Relaxed structures: LaHS2

One point defect at a time was put into LaHS2: S vacancy (next to 4 La); H interstitial; Xe interstitial. The perfect cell has 32 atoms. Its lattice was held, and the atoms relaxed.

LaHS2 (P21/m), relaxed in r2SCAN (VASP):
{"group": "P2_1/m", "cell": {"a": 5.564, "b": 4.483, "c": 7.567, "beta": 108.76}, "sites": [["H", "2e", 0.488, 0.25, 0.0741], ["La", "2e", 0.1721, 0.75, 0.3165], ["S", "2e", 0.2418, 0.25, 0.0608], ["S", "2e", 0.2742, 0.25, 0.5673]]}

A neutral S vacancy (next to 4 La) in LaHS2 (P21/m), 32-atom cell, spin-polarized, relaxed in PBEsol (VASP) (doubtful):
31
Lattice="0 -8.8241 0 3.0873 -4.4121 7.0573 -7.8985 0 7.0326" pbc="T T T"
La 0.08 -5.515 2.25
La 0.214 -1.103 2.234
S -2.591 -5.515 3.018
S -2.534 -1.103 2.971
S 0.186 -7.686 4.04
S 0.186 -3.344 4.04
La -2.595 -7.734 4.811
La -2.595 -3.296 4.811
H -4.987 -1.103 6.492
S -3.629 -9.927 6.596
H 0.49 -9.927 6.606
H -4.975 -5.515 6.562
S -3.616 -5.515 6.629
H 0.567 -5.515 6.596
S 1.932 -5.515 6.611
S 1.853 -9.927 6.656
S -1.211 -7.758 7.448
S -1.211 -3.273 7.448
H 0.15 -12.105 7.476
S -6.672 -7.658 7.519
H -5.313 -7.71 7.481
H 0.15 -7.749 7.476
S -6.672 -3.372 7.519
H -5.313 -3.32 7.481
La -2.114 -5.515 9.213
La -2.254 -9.927 9.267
S -4.958 -9.927 10.121
S -2.314 -12.199 11.032
S -2.314 -7.655 11.032
La -4.983 -12.076 11.965
La -4.983 -7.778 11.965

A neutral H interstitial in LaHS2 (P21/m), 32-atom cell, relaxed in r2SCAN (VASP):
33
Lattice="0 -8.9668 0 3.1207 -4.4834 7.1693 -8.0077 0 7.1546" pbc="T T T"
La 0.256 -5.601 2.217
La 0.256 -1.121 2.216
S -2.513 -5.61 3.07
S -2.513 -1.113 3.07
S 0.268 -7.845 4.025
S 0.164 -3.361 4.038
La -2.426 -7.845 4.838
La -2.568 -3.361 4.914
H -4.908 -7.84 5.454
H -4.905 -5.557 6.641
H -4.905 -1.177 6.638
S 1.974 -10.052 6.704
S -3.565 -10.038 6.686
H 0.633 -10.024 6.658
S -3.565 -5.652 6.687
H 0.634 -5.677 6.657
S 1.975 -5.635 6.704
S -6.775 -7.845 7.537
H -5.431 -7.849 7.612
S -1.161 -7.845 7.58
S -6.701 -3.361 7.581
S -1.167 -3.362 7.647
H 0.179 -12.335 7.665
H 0.173 -7.852 7.719
H -5.363 -3.369 7.726
La -2.188 -10.061 9.379
La -2.189 -5.629 9.38
S -4.958 -10.1 10.224
S -4.958 -5.588 10.224
S -2.21 -7.845 11.198
S -2.275 -12.328 11.326
La -4.96 -7.843 12.028
La -5.129 -3.359 12.038

A neutral Xe interstitial in LaHS2 (P21/m), 32-atom cell, relaxed in r2SCAN (VASP):
33
Lattice="0 -8.9668 0 3.1207 -4.4834 7.1693 -8.0077 0 7.1546" pbc="T T T"
La 0.169 -9.939 2.148
La 0.204 -5.366 2.099
S -2.522 -5.307 2.947
S -2.561 -1.085 3.095
S 0.204 -7.645 3.86
S 0.17 -3.187 3.979
La -2.491 -7.62 4.517
La -2.568 -3.301 4.948
H 0.562 -10.011 6.28
H -4.741 -5.372 6.284
S 1.87 -9.842 6.514
Xe -4.359 -9.511 6.457
S -3.519 -5.876 6.527
H 0.614 -5.353 6.496
S 1.95 -5.401 6.595
H 0.475 -12.111 7.339
H 0.044 -7.945 7.403
S -1.283 -7.737 7.352
S -6.935 -7.601 7.503
H -5.612 -3.388 7.549
S -6.979 -3.176 7.452
S -0.862 -3.145 7.501
H -5.657 -7.245 7.714
S -3.69 -3.284 7.937
H -4.332 -2.39 8.759
La -2.217 -5.389 9.247
La -2.147 -9.957 9.274
S -5.025 -9.865 10.106
S -5.015 -5.435 10.171
S -2.248 -12.086 11.069
S -2.234 -7.715 11.12
La -5.051 -12.117 11.92
La -5.032 -7.647 11.918

A neutral Xe interstitial in LaHS2 (P21/m), 32-atom cell, relaxed in PBEsol (VASP):
33
Lattice="0 -8.8241 0 3.0873 -4.4121 7.0573 -7.8985 0 7.0326" pbc="T T T"
La 0.165 -9.797 2.116
La 0.201 -5.285 2.061
S -2.495 -5.206 2.886
S -2.532 -1.081 3.027
S 0.209 -7.527 3.81
S 0.167 -3.14 3.95
La -2.469 -7.498 4.431
La -2.538 -3.241 4.892
H 0.563 -10.002 6.19
H -4.72 -5.248 6.185
Xe -4.291 -9.362 6.339
S 1.84 -9.611 6.441
S -3.5 -5.794 6.441
H 0.585 -5.301 6.412
S 1.939 -5.286 6.501
H 0.061 -7.879 7.195
S -1.273 -7.59 7.2
H 0.514 -11.97 7.252
S -6.875 -3.135 7.32
S -6.837 -7.523 7.378
H -5.47 -3.341 7.44
S -0.844 -3.106 7.396
H -5.561 -7.078 7.564
S -3.629 -3.234 7.791
H -4.248 -2.287 8.634
La -2.112 -9.779 9.102
La -2.176 -5.308 9.092
S -4.947 -9.702 9.918
S -4.946 -5.316 9.988
S -2.224 -11.884 10.894
S -2.196 -7.587 10.946
La -4.973 -11.9 11.745
La -4.954 -7.501 11.719
